Relaxed structures from a DFT study of these cases:
- tricarbonyl(trimethylenemethane)ruthenium adsorbed on a full inhibitor layer of octylphosphonic acid (bound by OctPO3H2 + OH* → PC8H18O3* + H2O; 0.7 per nm²) on methylated amorphous SiO2 (a model of SiOCH), with 2.8 Si-CH3 and 1.4 OH per nm²
- the reaction [C8H18O3P]* + Ru(tmm)(CO)3 → [C8H18O3P]Ru(tmm)(CO)2* + CO (Ru(tmm)(CO)3 = tricarbonyl(trimethylenemethane)ruthenium) at a full inhibitor layer of octylphosphonic acid (bound by OctPO3H2 + OH* → PC8H18O3* + H2O; 0.7 per nm²) on methylated amorphous SiO2 (a model of SiOCH), with 2.8 Si-CH3 and 1.4 OH per nm²
- the reaction Ru(tmm)(CO)3 → Ru(tmm)(CO)2* + CO (Ru(tmm)(CO)3 = tricarbonyl(trimethylenemethane)ruthenium) at a full inhibitor layer of octylphosphonic acid (bound by OctPO3H2 + OH* → PC8H18O3* + H2O; 0.7 per nm²) on methylated amorphous SiO2 (a model of SiOCH), with 2.8 Si-CH3 and 1.4 OH per nm²
- the reaction O-H* + Ru(tmm)(CO)3 → O-Ru(CO)3(tmm·H)* (Ru(tmm)(CO)3 = tricarbonyl(trimethylenemethane)ruthenium) at a full inhibitor layer of octylphosphonic acid (bound by OctPO3H2 + OH* → PC8H18O3* + H2O; 0.7 per nm²) on methylated amorphous SiO2 (a model of SiOCH), with 2.8 Si-CH3 and 1.4 OH per nm²

They can include metastable forms and reference structures, such as a clean host or a free molecule. Learned potentials proposed many of the starting structures, and made any amorphous part.

A slab (C19H43O61PRuSi29), relaxed in r2SCAN+rVV10 with the first 34 atoms held:
154
Lattice="12.0481 0 0 -0.1842 12.0409 0 0 0 30" pbc="T T F"
H 6.495 8.504 6
H 1.397 2.37 6.221
H 5.891 4.253 6.189
H 11.44 11.547 6.235
O 0.269 11.591 6.618
O 0.771 2.226 6.933
O 8.161 3.645 7.092
H 10.633 4.226 7.212
Si 6.606 3.958 7.436
Si 6.571 8.685 7.449
Si 0.771 0.764 7.654
O 7.192 10.182 7.744
H 2.94 4.14 7.884
Si 9.444 3.98 8.027
O 5.941 2.668 8.148
O 7.549 7.546 8.092
O 5.076 8.57 8.086
O 2.237 0.405 8.21
O 6.488 5.182 8.481
O 9.145 0.083 8.704
O 11.695 0.874 8.784
O 9.067 5.368 8.81
O 3.884 10.753 8.875
O 9.703 2.679 8.951
Si 7.654 6.183 8.968
Si 7.948 10.878 9.001
Si 3.326 0.06 9.346
Si 10.2 1.178 9.301
Si 4.285 9.267 9.312
O 8.806 9.659 9.647
O 2.968 8.441 9.835
O 6.863 11.426 10.101
O 5.329 9.28 10.562
O 2.308 11.819 10.685
Si 3.018 4.298 9.331
O 3.003 5.893 9.469
O 4.469 1.166 9.66
Si 5.365 2.514 9.668
O 4.391 3.751 9.988
O 1.813 3.586 10.152
O 7.306 6.458 10.516
Si 2.843 7.024 10.582
O 6.534 2.608 10.808
O 10.333 1.099 10.905
Si 9.201 9.478 11.213
O 1.404 6.796 11.295
O 11.731 3.281 11.531
O 10.676 10.028 11.49
O 4.134 7.028 11.579
Si 1.305 3.322 11.67
O 9.02 7.963 11.715
Si 7.096 11.469 11.712
O 9.03 3.169 11.848
Si 10.464 2.363 11.908
Si 4.97 8.393 11.913
Si 7.58 2.406 12.032
Si 7.678 7.084 11.951
Si 2.001 0.289 12.135
O 7.953 0.842 12.071
O 8.163 10.339 12.094
O 1.953 1.924 12.221
O 0.315 11.822 12.36
O 6.409 7.954 12.513
O 1.698 4.581 12.64
O 5.855 11.285 12.729
Si 1.161 6.129 12.764
Si 11.41 10.609 12.808
O 3.987 9.246 12.864
O 8.008 5.958 13.035
O 2.738 11.612 13.264
O 10.742 1.872 13.412
O 11.701 6.097 13.367
O 0.216 9.357 13.351
O 7.071 2.749 13.532
O 1.913 7.197 13.745
H 9.206 3.883 13.77
O 10.335 11.292 13.835
Si 3.353 10.268 13.953
Si 1.1 8.488 14.395
Si 5.969 11.239 14.391
Si 10.307 0.736 14.467
H 7.117 9.121 14.518
Si 8.494 5.774 14.581
O 9.117 4.262 14.654
H 8.289 10.406 14.769
O 6.252 0.712 14.932
O 8.796 1.068 14.906
Si 7.369 1.887 14.921
O 2.277 9.485 14.884
O 4.535 10.711 14.941
Si 11.306 6.437 14.95
O 9.719 6.787 14.96
C 7.271 10.093 14.99
O 3.673 4.429 15.38
H 6.192 5.602 15.41
O 0.078 7.782 15.425
H 11.392 4.101 15.743
C 7.1 6.117 15.725
H 6.902 7.191 15.71
H 2.087 0.739 15.834
O 11.293 0.931 15.756
H 0.846 4.988 16.078
C 11.803 5.057 16.061
H 7.164 9.971 16.069
O 11.821 10.583 16.315
H 6.266 3.472 16.415
C 7.142 2.826 16.477
C 3.611 4.774 16.47
H 8.008 3.427 16.74
P -0.138 11.992 16.725
H 4.402 0.494 16.844
H 7.323 5.836 16.755
C 1.694 0.632 16.851
H 2.445 7.636 16.878
H 4.868 7.563 17.043
H 11.476 5.251 17.085
H 2.403 10.757 17.192
H 1.627 1.634 17.286
H 6.959 2.105 17.277
H 6.508 11.841 17.419
H 8.737 10.969 17.565
H 4.601 10.232 17.724
C 2.4 11.738 17.677
C 4.023 0.181 17.823
C 2.375 7.29 17.901
H 9.102 8.519 17.884
C 4.773 7.221 18.067
H 6.799 9.417 18.091
O 11.497 0.269 18.166
Ru 3.508 5.383 18.283
H 1.387 7.318 18.342
C 4.732 11.112 18.366
C 6.215 11.458 18.404
H 10.536 11.771 18.368
H 4.065 1.062 18.475
H 10.483 9.422 18.473
C 9.421 9.235 18.646
C 8.585 10.507 18.551
H 5.685 7.198 18.65
C 3.525 7.417 18.737
C 7.092 10.256 18.737
H 1.957 11.591 18.668
C 2.014 4.303 18.792
C 4.852 4.231 19.005
H 6.586 0.231 19.115
O 1.11 3.682 19.119
H 8.907 11.241 19.305
H 4.392 10.811 19.365
O 5.663 3.573 19.475
H 9.305 8.764 19.625
H 6.9 9.918 19.762
C 3.425 6.798 20.021
H 2.469 6.805 20.53
H 4.303 6.764 20.654

A slab (C19H43O61PRuSi29), relaxed in r2SCAN+rVV10 with the first 34 atoms held:
154
Lattice="12.0481 0 0 -0.1842 12.0409 0 0 0 30" pbc="T T F"
H 6.495 8.504 6
H 1.397 2.37 6.221
H 5.891 4.253 6.189
H 11.44 11.547 6.236
O 0.269 11.591 6.618
O 0.771 2.226 6.933
O 8.161 3.645 7.092
H 10.633 4.226 7.212
Si 6.606 3.958 7.436
Si 6.571 8.685 7.449
Si 0.771 0.764 7.654
O 7.192 10.182 7.744
H 2.94 4.14 7.884
Si 9.444 3.98 8.027
O 5.941 2.668 8.148
O 7.549 7.546 8.092
O 5.076 8.57 8.086
O 2.237 0.405 8.21
O 6.488 5.182 8.481
O 9.145 0.083 8.704
O 11.695 0.874 8.784
O 9.067 5.368 8.81
O 3.884 10.753 8.875
O 9.703 2.679 8.951
Si 7.654 6.183 8.968
Si 7.948 10.878 9.001
Si 3.326 0.06 9.346
Si 10.2 1.178 9.301
Si 4.285 9.267 9.312
O 8.806 9.659 9.647
O 2.968 8.441 9.835
O 6.863 11.426 10.101
O 5.329 9.28 10.562
O 2.308 11.819 10.685
Si 3.02 4.298 9.332
O 3.006 5.893 9.469
O 4.469 1.166 9.661
Si 5.366 2.513 9.668
O 4.393 3.751 9.989
O 1.816 3.587 10.155
O 7.3 6.46 10.513
Si 2.843 7.024 10.582
O 6.536 2.608 10.808
O 10.336 1.102 10.905
Si 9.201 9.477 11.214
O 1.403 6.79 11.292
O 11.734 3.283 11.534
O 10.677 10.022 11.496
O 4.131 7.029 11.582
Si 1.307 3.32 11.672
O 9.018 7.961 11.713
Si 7.096 11.471 11.712
Si 10.467 2.364 11.91
O 9.032 3.169 11.85
Si 7.675 7.084 11.947
Si 4.97 8.394 11.913
Si 7.582 2.407 12.031
Si 2 0.284 12.137
O 7.958 0.843 12.068
O 8.16 10.338 12.093
O 1.953 1.921 12.224
O 0.314 11.817 12.361
O 6.408 7.955 12.513
O 1.706 4.579 12.645
O 5.854 11.297 12.729
Si 1.161 6.127 12.763
Si 11.41 10.604 12.815
O 3.992 9.25 12.866
O 8.003 5.952 13.024
O 2.733 11.606 13.267
O 10.746 1.874 13.414
O 11.703 6.085 13.368
O 0.219 9.353 13.359
O 7.067 2.748 13.53
O 1.912 7.197 13.741
H 9.211 3.893 13.765
O 10.327 11.294 13.829
Si 3.354 10.265 13.958
Si 1.102 8.487 14.406
Si 5.968 11.246 14.391
Si 10.306 0.736 14.465
H 7.113 9.127 14.51
O 9.112 4.27 14.649
Si 8.49 5.782 14.571
H 8.289 10.41 14.754
O 6.249 0.717 14.94
O 8.794 1.07 14.9
Si 7.369 1.89 14.921
Si 11.297 6.432 14.948
O 9.713 6.801 14.936
O 2.29 9.471 14.891
O 4.535 10.719 14.944
C 7.272 10.098 14.981
H 6.201 5.573 15.412
O 0.084 7.764 15.429
H 11.389 4.086 15.7
C 7.097 6.116 15.713
H 6.861 7.183 15.692
O 11.284 0.923 15.761
H 2.086 0.819 15.892
H 3.057 6.3 15.95
C 11.746 5.045 16.071
H 7.17 9.975 16.06
H 0.782 5.005 16.192
O -0.157 10.576 16.193
H 6.275 3.476 16.431
H 3.163 4.519 16.396
C 7.153 2.83 16.479
H 8.021 3.433 16.732
C 3.358 5.549 16.672
H 7.33 5.853 16.745
P -0.131 11.959 16.691
H 4.39 0.52 16.901
C 1.672 0.649 16.892
H 11.317 5.207 17.063
H 2.394 10.773 17.17
H 6.982 2.105 17.278
H 4.274 7.967 17.285
H 1.562 1.623 17.379
C 4.46 5.823 17.538
H 8.678 10.962 17.542
H 6.48 11.837 17.455
H 8.981 8.48 17.618
H 4.561 10.232 17.704
C 2.38 11.735 17.69
C 4 0.176 17.865
C 4.564 7.181 17.973
H 6.728 9.377 18.005
O 11.465 0.123 18.134
H 10.406 9.285 18.239
H 4.527 3.796 18.31
H 10.581 11.523 18.319
O 0.768 8.268 18.418
C 9.345 9.115 18.43
C 4.701 11.086 18.377
C 6.188 11.409 18.422
H 4.035 1.034 18.549
C 4.702 4.838 18.547
C 1.513 7.41 18.533
C 8.542 10.41 18.482
H 5.316 7.442 18.707
C 7.048 10.177 18.685
H 1.93 11.548 18.67
Ru 2.829 6.039 18.807
C 1.633 4.571 19.075
H 6.578 0.141 19.173
O 0.949 3.662 19.202
H 5.456 5.035 19.299
H 8.904 11.063 19.289
H 9.251 8.558 19.365
H 4.356 10.756 19.365
H 6.866 9.795 19.696
C 3.116 6.465 20.646
O 3.335 6.71 21.742

A slab (C12H37O58PSi29), relaxed in r2SCAN+rVV10 with the first 34 atoms held:
137
Lattice="12.0481 0 0 -0.1842 12.0409 0 0 0 27.5" pbc="T T F"
H 6.495 8.504 6
H 1.397 2.37 6.221
H 5.891 4.253 6.189
H 11.44 11.547 6.235
O 0.269 11.591 6.618
O 0.771 2.226 6.933
O 8.161 3.645 7.092
H 10.633 4.226 7.212
Si 6.606 3.958 7.436
Si 6.571 8.685 7.449
Si 0.771 0.764 7.654
O 7.192 10.182 7.743
H 2.94 4.14 7.884
Si 9.444 3.98 8.027
O 5.941 2.668 8.148
O 7.549 7.546 8.092
O 5.076 8.57 8.086
O 2.237 0.405 8.21
O 6.488 5.182 8.481
O 9.145 0.083 8.704
O 11.695 0.874 8.784
O 9.067 5.368 8.81
O 3.884 10.753 8.875
O 9.703 2.679 8.951
Si 7.654 6.183 8.968
Si 7.948 10.878 9
Si 3.326 0.06 9.347
Si 10.2 1.178 9.301
Si 4.285 9.267 9.312
O 8.806 9.659 9.647
O 2.968 8.441 9.835
O 6.863 11.426 10.101
O 5.329 9.28 10.562
O 2.308 11.819 10.685
Si 3.007 4.295 9.333
O 2.997 5.89 9.474
O 4.475 1.164 9.661
Si 5.363 2.517 9.666
O 4.378 3.745 9.99
O 1.797 3.594 10.159
O 7.312 6.463 10.516
Si 2.85 7.025 10.584
O 6.543 2.646 10.794
O 10.316 1.081 10.907
Si 9.214 9.488 11.211
O 1.41 6.797 11.303
O 10.699 10.018 11.475
O 11.734 3.232 11.569
O 4.141 7.03 11.578
Si 1.307 3.297 11.678
O 9.025 7.975 11.72
Si 7.093 11.468 11.713
Si 10.469 2.313 11.945
O 9.049 3.149 11.893
Si 7.682 7.096 11.948
Si 4.975 8.399 11.919
Si 7.573 2.425 12.028
Si 2.021 0.286 12.143
O 7.916 0.858 12.055
O 8.195 10.369 12.095
O 1.993 1.924 12.225
O 0.317 11.848 12.311
O 6.419 7.966 12.514
O 1.669 4.566 12.653
O 5.87 11.258 12.745
Si 1.144 6.11 12.754
Si 11.466 10.609 12.769
O 4 9.232 12.888
O 8.013 5.968 13.03
O 2.781 11.579 13.215
O 0.33 9.367 13.259
O 10.755 1.788 13.443
O 11.679 6.148 13.356
O 7.044 2.786 13.519
H 9.217 3.904 13.742
O 1.918 7.129 13.769
O 10.392 11.209 13.861
Si 3.361 10.27 13.97
Si 1.165 8.476 14.326
Si 5.951 11.257 14.41
Si 10.235 0.652 14.463
O 9.19 4.3 14.624
Si 8.501 5.784 14.573
H 7.055 9.139 14.67
O 8.698 0.989 14.762
H 8.273 10.398 14.78
O 6.165 0.751 14.907
Si 7.324 1.878 14.88
Si 11.288 6.523 14.93
O 2.323 9.425 14.892
O 9.697 6.836 14.966
O 4.533 10.71 14.967
C 7.257 10.139 15.061
H 6.235 5.444 15.432
O 0.03 7.927 15.362
O 1.018 11.84 15.38
C 7.092 6.055 15.719
H 6.789 7.103 15.667
H 11.461 4.229 15.78
O 10.966 0.761 15.924
H 0.895 5.159 16.086
C 11.851 5.202 16.078
H 7.185 10.099 16.151
H 11.559 9.78 16.286
P -0.023 11.931 16.413
C 7.239 2.772 16.476
H 6.309 3.333 16.567
H 8.082 3.438 16.637
H 7.35 5.835 16.755
O 11.399 10.54 16.868
H 3.121 0.105 17.052
H 11.52 5.412 17.097
H 7.239 2.009 17.257
H 5.518 11.993 17.351
H 8.091 11.65 17.685
H 0.834 1.69 17.779
C 0.584 0.644 17.977
C 3.111 0.243 18.137
H 3.331 1.302 18.32
H 3.877 10.383 18.431
C 5.422 11.88 18.437
H 6.384 9.958 18.47
H 11.717 0.637 18.576
H 8.9 9.509 18.697
H 1.372 10.881 18.655
C 7.921 11.441 18.749
C 1.545 11.962 18.695
C 4.01 11.418 18.768
H 5.764 0.839 18.862
C 6.498 10.936 18.955
H 9.979 10.826 19.123
C 8.964 10.451 19.248
H 8.223 0.359 19.268
H 1.699 0.192 19.755
H 3.885 11.405 19.859
H 6.338 10.756 20.026
H 8.81 10.227 20.307

A slab (C19H43O61PRuSi29), relaxed in r2SCAN+rVV10 with the first 34 atoms held:
154
Lattice="12.0481 0 0 -0.1842 12.0409 0 0 0 30" pbc="T T F"
H 6.495 8.504 6
H 1.397 2.37 6.221
H 5.891 4.253 6.189
H 11.44 11.547 6.235
O 0.269 11.591 6.618
O 0.771 2.226 6.933
O 8.161 3.645 7.092
H 10.633 4.226 7.212
Si 6.606 3.958 7.436
Si 6.571 8.685 7.449
Si 0.771 0.764 7.654
O 7.192 10.182 7.744
H 2.94 4.14 7.884
Si 9.444 3.98 8.027
O 5.941 2.668 8.148
O 7.549 7.546 8.092
O 5.076 8.57 8.086
O 2.237 0.405 8.21
O 6.488 5.182 8.481
O 9.145 0.083 8.704
O 11.695 0.874 8.784
O 9.067 5.368 8.81
O 3.884 10.753 8.875
O 9.703 2.679 8.951
Si 7.654 6.183 8.968
Si 7.948 10.878 9.001
Si 3.326 0.06 9.346
Si 10.2 1.178 9.301
Si 4.285 9.267 9.312
O 8.806 9.659 9.647
O 2.968 8.441 9.835
O 6.863 11.426 10.101
O 5.329 9.28 10.562
O 2.308 11.819 10.685
Si 3.012 4.31 9.327
O 3.043 5.907 9.429
O 4.47 1.162 9.655
Si 5.35 2.516 9.652
O 4.369 3.741 9.989
O 1.794 3.662 10.178
O 7.383 6.37 10.562
Si 2.862 7.018 10.556
O 6.535 2.631 10.753
O 10.294 1.076 10.911
O 1.402 6.799 11.221
Si 9.207 9.466 11.215
O 11.707 3.236 11.504
O 10.684 10.026 11.487
O 4.136 7.015 11.57
Si 1.267 3.336 11.676
O 9.018 7.955 11.74
Si 7.102 11.471 11.709
O 9.021 3.177 11.752
Si 10.424 2.359 11.902
Si 4.976 8.384 11.901
Si 7.572 2.468 11.975
Si 7.707 7.024 12.009
Si 2.007 0.315 12.134
O 7.86 0.88 12.11
O 8.209 10.379 12.09
O 1.979 1.962 12.213
O 0.289 11.909 12.298
O 6.428 7.948 12.444
O 1.517 4.623 12.673
Si 1.047 6.194 12.679
O 5.88 11.168 12.721
Si 11.409 10.694 12.77
O 3.994 9.214 12.873
O 11.549 6.412 13.152
O 2.77 11.588 13.203
O 7.972 6.015 13.26
O 0.282 9.48 13.312
O 10.682 1.896 13.43
O 7.042 2.93 13.434
O 1.842 7.185 13.706
O 10.294 11.331 13.813
Si 3.367 10.27 13.94
Si 1.133 8.535 14.312
Si 10.14 0.767 14.441
Si 5.947 11.299 14.37
H 6.396 8.174 14.58
H 7.958 9.825 14.6
O 6.066 0.832 14.688
Si 11.102 6.737 14.719
O 8.639 1.226 14.833
Si 7.178 1.997 14.775
O 9.586 7.294 14.799
Si 8.165 6.432 14.875
O 2.328 9.44 14.878
O 4.555 10.693 14.936
H 11.049 4.332 15.143
H 5.806 6.645 15.181
C 7.351 10.468 15.236
C 6.616 7.378 15.276
O -0.002 7.971 15.341
O 0.939 11.844 15.292
H 0.542 5.057 15.621
C 11.505 5.196 15.628
H 8.01 11.201 15.694
O 10.914 0.809 15.893
O 8.41 5.344 16.049
H 6.931 9.866 16.04
H 5.635 3.149 16.149
H 11.443 9.821 16.246
C 6.692 2.899 16.281
H 6.572 7.789 16.28
P -0.079 11.957 16.344
H 7.256 3.807 16.457
H 9.452 3.485 16.574
H 11.161 5.232 16.654
O 11.334 10.585 16.837
H 2.963 12.013 16.943
H 6.759 2.209 17.124
H 5.627 11.86 17.359
H 10.878 3 17.483
C 9.796 3.093 17.533
O 9.107 8.774 17.462
C 8.793 7.694 17.639
H 0.906 1.694 17.672
H 9.36 2.105 17.673
C 0.608 0.664 17.89
O 5.184 5.98 17.902
C 6.323 6.001 17.911
C 3.128 0.183 18.016
H 8.225 11.573 17.956
H 3.343 1.254 18.127
Ru 8.224 5.933 18.162
H 3.932 10.36 18.444
C 5.437 11.902 18.437
H 11.763 0.71 18.52
H 11.156 5.244 18.526
H 1.351 10.868 18.549
C 9.397 4.005 18.65
C 1.557 11.942 18.587
H 5.687 0.922 18.715
C 4.024 11.415 18.727
H 7.443 3.134 18.831
H 6.498 10.077 18.886
C 10.203 5.105 19.018
C 7.917 11.696 19
H 8.076 0.736 19.19
C 8.107 3.898 19.212
C 6.514 11.132 19.192
H 1.736 0.174 19.647
H 9.956 11.413 19.711
H 8.96 9.968 19.797
H 3.855 11.459 19.811
C 8 6.576 19.884
C 8.947 11.052 19.92
H 10.174 5.476 20.035
H 7.939 4.175 20.246
H 6.271 11.137 20.263
O 7.848 7.009 20.934
H 8.721 11.263 20.968

A slab (C18H43O60PRuSi29), relaxed in r2SCAN+rVV10 with the first 34 atoms held:
152
Lattice="12.0481 0 0 -0.1842 12.0409 0 0 0 30" pbc="T T F"
H 6.495 8.504 6
H 1.397 2.37 6.221
H 5.891 4.253 6.189
H 11.44 11.547 6.235
O 0.269 11.591 6.618
O 0.771 2.226 6.933
O 8.161 3.645 7.092
H 10.633 4.226 7.212
Si 6.606 3.958 7.436
Si 6.571 8.685 7.449
Si 0.771 0.764 7.654
O 7.192 10.182 7.744
H 2.94 4.14 7.884
Si 9.444 3.98 8.027
O 5.941 2.668 8.148
O 7.549 7.546 8.092
O 5.076 8.57 8.086
O 2.237 0.405 8.21
O 6.488 5.182 8.481
O 9.145 0.083 8.704
O 11.695 0.874 8.784
O 9.067 5.368 8.81
O 3.884 10.753 8.875
O 9.703 2.679 8.951
Si 7.654 6.183 8.968
Si 7.948 10.878 9.001
Si 3.326 0.06 9.346
Si 10.2 1.178 9.301
Si 4.285 9.267 9.312
O 8.806 9.659 9.647
O 2.968 8.441 9.835
O 6.863 11.426 10.101
O 5.329 9.28 10.562
O 2.308 11.819 10.685
Si 3.001 4.287 9.335
O 2.9 5.87 9.55
O 4.465 1.174 9.663
Si 5.366 2.522 9.673
O 4.389 3.765 9.984
O 1.809 3.497 10.103
O 7.275 6.457 10.511
Si 2.821 7.046 10.627
O 6.529 2.625 10.826
O 10.343 1.091 10.9
Si 9.199 9.451 11.213
O 1.414 6.888 11.427
O 11.725 3.293 11.519
O 10.696 9.937 11.493
Si 1.297 3.295 11.627
O 4.132 7.043 11.595
O 8.984 7.937 11.713
Si 7.11 11.47 11.711
O 9.05 3.165 11.847
Si 10.478 2.349 11.908
Si 4.956 8.419 11.923
O 7.967 0.847 12.049
Si 7.595 2.409 12.036
Si 7.625 7.088 11.951
Si 1.989 0.275 12.132
O 8.188 10.348 12.088
O 1.92 1.909 12.225
O 0.318 11.763 12.322
O 1.751 4.573 12.549
O 6.394 8 12.517
O 5.874 11.297 12.733
Si 1.213 6.093 12.839
Si 11.45 10.532 12.793
O 3.967 9.274 12.864
O 7.854 5.955 13.057
O 0.3 9.29 13.313
O 2.722 11.631 13.276
O 10.8 1.826 13.389
O 11.799 5.977 13.509
O 7.136 2.742 13.554
H 3.852 4.226 13.63
H 9.25 3.984 13.651
O 10.388 11.223 13.825
O 1.983 7.122 13.888
Si 3.361 10.301 13.964
Si 10.38 0.677 14.441
Si 5.994 11.251 14.399
O 9.222 4.352 14.544
Si 8.531 5.835 14.536
Si 1.136 8.489 14.451
H 7.129 9.118 14.54
C 4.28 4.471 14.594
H 5.353 4.591 14.607
O 9.711 6.954 14.691
H 8.306 10.415 14.716
H 1.68 3.717 14.812
O 8.866 1.002 14.864
Si 7.462 1.855 14.923
O 2.307 9.498 14.904
O 4.538 10.78 14.932
O 6.311 0.719 14.953
Si 11.238 6.492 14.994
C 7.299 10.101 14.978
O 0.061 7.81 15.435
O 11.379 0.875 15.721
C 2.178 4.006 15.729
Ru 3.123 6.07 15.736
C 3.601 4.053 15.772
H 6.417 5.712 15.838
H 2.179 0.719 15.895
C 4.392 7.438 15.888
H 11.35 4.231 15.99
C 7.413 6.126 15.955
H 7.313 7.202 16.097
O 5.165 8.255 16.137
H 7.223 10 16.061
O -0.125 10.52 16.206
C 11.289 5.252 16.362
C 7.387 2.777 16.5
H 6.506 3.413 16.552
H 1.649 3.787 16.646
H 8.279 3.375 16.666
P -0.066 11.91 16.681
H 4.452 0.43 16.919
C 1.752 0.56 16.891
H 10.364 5.332 16.939
H 7.856 5.715 16.865
C 4.083 4.648 17
H 0.067 5.441 17.04
H 5.143 4.815 17.138
C 2.155 6.837 17.152
H 2.464 10.679 17.205
H 7.305 2.037 17.299
H 1.663 1.542 17.362
H 8.761 10.898 17.547
H 6.532 11.768 17.455
H 9.116 8.436 17.717
C 2.446 11.648 17.711
H 4.627 10.145 17.786
C 4.064 0.098 17.887
H 3.542 4.428 17.914
H 6.82 9.323 18.043
O 11.516 0.12 18.111
O 1.688 7.226 18.129
H 10.575 11.583 18.282
H 10.515 9.282 18.351
C 4.773 11.024 18.423
C 6.26 11.356 18.435
C 9.451 9.1 18.518
C 8.626 10.383 18.51
H 4.089 0.971 18.552
C 7.133 10.135 18.71
H 1.986 11.476 18.689
H 6.658 0.106 19.166
H 8.971 11.071 19.295
H 4.446 10.731 19.428
H 9.339 8.57 19.466
H 6.957 9.767 19.727

A slab (C12H37O58PSi29), relaxed in r2SCAN+rVV10 with the first 34 atoms held:
137
Lattice="12.0481 0 0 -0.1842 12.0409 0 0 0 27.5" pbc="T T F"
H 6.495 8.504 6
H 1.397 2.37 6.221
H 5.891 4.253 6.189
H 11.44 11.547 6.235
O 0.269 11.591 6.618
O 0.771 2.226 6.933
O 8.161 3.645 7.092
H 10.633 4.226 7.212
Si 6.606 3.958 7.436
Si 6.571 8.685 7.449
Si 0.771 0.764 7.654
O 7.192 10.182 7.743
H 2.94 4.14 7.884
Si 9.444 3.98 8.027
O 5.941 2.668 8.148
O 7.549 7.546 8.092
O 5.076 8.57 8.086
O 2.237 0.405 8.21
O 6.488 5.182 8.481
O 9.145 0.083 8.704
O 11.695 0.874 8.784
O 9.067 5.368 8.81
O 3.884 10.753 8.875
O 9.703 2.679 8.951
Si 7.654 6.183 8.968
Si 7.948 10.878 9
Si 3.326 0.06 9.347
Si 10.2 1.178 9.301
Si 4.285 9.267 9.312
O 8.806 9.659 9.647
O 2.968 8.441 9.835
O 6.863 11.426 10.101
O 5.329 9.28 10.562
O 2.308 11.819 10.685
Si 3.012 4.302 9.329
O 3.019 5.896 9.459
O 4.472 1.164 9.66
Si 5.362 2.515 9.667
O 4.378 3.744 9.989
O 1.795 3.613 10.153
O 7.324 6.451 10.525
Si 2.855 7.023 10.575
O 6.529 2.629 10.806
O 10.315 1.089 10.904
Si 9.202 9.484 11.213
O 1.409 6.796 11.274
O 11.72 3.263 11.541
O 10.679 10.04 11.473
O 4.139 7.028 11.578
Si 1.293 3.326 11.668
O 9.021 7.973 11.729
Si 7.087 11.469 11.713
Si 10.45 2.347 11.914
O 9.026 3.166 11.857
Si 4.972 8.397 11.918
Si 7.566 2.422 12.037
Si 7.687 7.079 11.964
Si 2.007 0.303 12.132
O 7.914 0.854 12.076
O 8.181 10.362 12.093
O 1.968 1.94 12.21
O 0.309 11.857 12.334
O 6.411 7.947 12.517
O 1.662 4.588 12.649
Si 1.145 6.142 12.74
O 5.851 11.246 12.725
Si 11.429 10.626 12.777
O 3.971 9.242 12.862
O 8.036 5.957 13.056
O 11.676 6.175 13.322
O 0.273 9.384 13.286
O 2.737 11.619 13.257
O 10.721 1.838 13.413
O 7.063 2.791 13.535
O 1.916 7.189 13.731
H 9.226 3.841 13.829
O 10.38 11.261 13.865
Si 3.354 10.279 13.951
Si 1.128 8.501 14.345
Si 5.961 11.234 14.393
Si 10.254 0.704 14.466
Si 8.514 5.769 14.606
O 9.202 4.269 14.695
H 7.068 9.119 14.67
H 8.284 10.387 14.688
O 8.729 1.047 14.839
O 6.182 0.728 14.875
Si 7.311 1.881 14.908
Si 11.322 6.502 14.919
O 2.263 9.511 14.88
O 4.535 10.695 14.944
O 9.728 6.79 14.993
C 7.282 10.131 15.02
O 0.05 7.883 15.375
H 11.85 4.169 15.457
H 6.255 5.423 15.493
C 7.105 6.058 15.744
H 6.787 7.099 15.653
O 11.177 0.902 15.784
C -0.07 5.13 15.958
H 1.001 5.287 16.109
H 7.263 10.13 16.111
H 10.115 3.19 16.294
C 7.066 2.766 16.49
H 6.032 3.112 16.554
H 7.737 3.594 16.677
H 7.374 5.89 16.787
H 11.51 5.079 16.941
H 1.08 11.898 17.002
H 0.997 2.428 17.09
O 10.155 2.763 17.164
H 3.258 1.282 17.262
P 10.93 1.376 17.295
H 7.218 2.03 17.285
H 5.498 0.22 17.472
H 3.303 10.815 17.464
C 0.556 1.732 17.811
H 5.646 9.811 17.761
H 7.641 11.402 17.824
C 1.387 0.45 17.915
H 8.06 8.909 17.942
O 10.208 0.416 18.127
C 2.869 0.725 18.124
C 3.498 11.491 18.304
C 4.993 11.758 18.392
C 5.834 10.505 18.592
C 7.322 10.812 18.689
H 0.811 11.879 18.732
H 0.507 2.246 18.775
C 8.197 9.573 18.802
H 9.251 9.85 18.845
H 3.006 1.374 18.997
H 5.377 0.42 19.21
H 3.161 10.969 19.207
H 5.507 9.981 19.498
H 7.504 11.464 19.549
H 7.953 8.998 19.699
